Relaxed structures: F-43m LiAlSi(110) on F-43m GaAs(110)

1 cell of LiAlSi(110) on 1 of GaAs(110), with [1-10] along [1-10]; the film is strained by −4.4% and −4.4% in the plane and +1.7% along its normal. The learned potential PET-MAD placed the film on the substrate, for up to three pairs of terminations. DFT then relaxed up to 6 Å on each side of the interface, with the rest of the substrate held and the rest of the film rigid, and the same atoms of each slab alone.

The interface (11 Al, 12 As, 12 Ga, 11 Li and 11 Si atoms), relaxed in r2SCAN+rVV10:
57
Lattice="3.9949 0 0 0 5.6497 0 0 0 60.48" pbc="T T F"
As 3.987 1.229 7.355
Ga 1.99 2.421 8.024
Ga 3.994 0.015 9.508
As 1.995 4.246 9.608
As 3.994 1.387 11.574
Ga 1.997 2.811 11.606
Ga 0 0 13.588
As 1.998 4.237 13.588
As 0 1.412 15.585
Ga 1.998 2.825 15.585
Ga 0 0 17.582
As 1.998 4.237 17.582
As 0 1.412 19.58
Ga 1.998 2.825 19.58
Ga 0 0 21.577
As 1.998 4.237 21.577
As 0 1.412 23.575
Ga 1.998 2.825 23.575
Ga 0.002 0.002 25.57
As 1.999 4.245 25.565
Ga 2.001 2.809 27.537
As 0.003 1.412 27.564
As 2.001 4.226 29.534
Ga 0.004 0.036 29.586
Si 0.004 1.445 31.59
Al 2.002 2.836 31.612
Li 2.002 5.638 31.648
Al 0.004 0.028 33.72
Li 0.004 2.781 33.739
Si 2.002 4.231 33.73
Si 0.004 1.401 35.858
Al 2.002 2.835 35.853
Li 2.002 5.598 35.856
Al 0.004 0.011 37.98
Li 0.005 2.781 37.98
Si 2.001 4.224 37.979
Si 0.004 1.399 40.103
Al 2.001 2.836 40.104
Li 2.002 5.606 40.104
Al 0.004 0.011 42.228
Li 0.005 2.781 42.228
Si 2.001 4.224 42.227
Si 0.004 1.399 44.35
Al 2.001 2.836 44.352
Li 2.002 5.606 44.352
Al 0.004 0.011 46.476
Li 0.005 2.781 46.476
Si 2.001 4.224 46.474
Si 0.005 1.393 48.577
Al 2.003 2.833 48.588
Li 2.002 5.6 48.59
Li 0.004 2.813 50.652
Si 2.002 4.269 50.702
Al 0.005 0.071 50.778
Al 2.003 2.443 52.347
Si 0.004 1.324 52.958
Li 2 5.378 53.193

The strained slab of F-43m LiAlSi(110) alone (11 Al, 11 Li and 11 Si atoms), relaxed in r2SCAN+rVV10:
33
Lattice="3.9949 0 0 0 5.6497 0 0 0 35.84" pbc="T T F"
Li 2.001 5.365 6.888
Si 0.003 1.312 7.125
Al 2.001 2.448 7.735
Al 0.003 0.067 9.348
Si 2.001 4.271 9.396
Li 0.003 2.816 9.491
Si 0.003 1.398 11.546
Li 2.001 5.595 11.546
Al 2.001 2.838 11.553
Al 0.003 0.022 13.674
Li 0.004 2.791 13.674
Si 2.001 4.235 13.673
Si 0.003 1.41 15.797
Al 2 2.846 15.798
Li 2.002 5.616 15.798
Al 0.003 0.022 17.922
Li 0.004 2.791 17.922
Si 2.001 4.235 17.921
Si 0.003 1.41 20.044
Al 2 2.846 20.046
Li 2.002 5.616 20.046
Al 0.003 0.022 22.17
Li 0.004 2.791 22.17
Si 2.001 4.235 22.168
Si 0.004 1.403 24.271
Al 2.002 2.843 24.282
Li 2.002 5.61 24.284
Li 0.004 2.824 26.346
Si 2.001 4.28 26.396
Al 0.005 0.081 26.472
Al 2.002 2.453 28.041
Si 0.003 1.335 28.652
Li 2 5.388 28.887
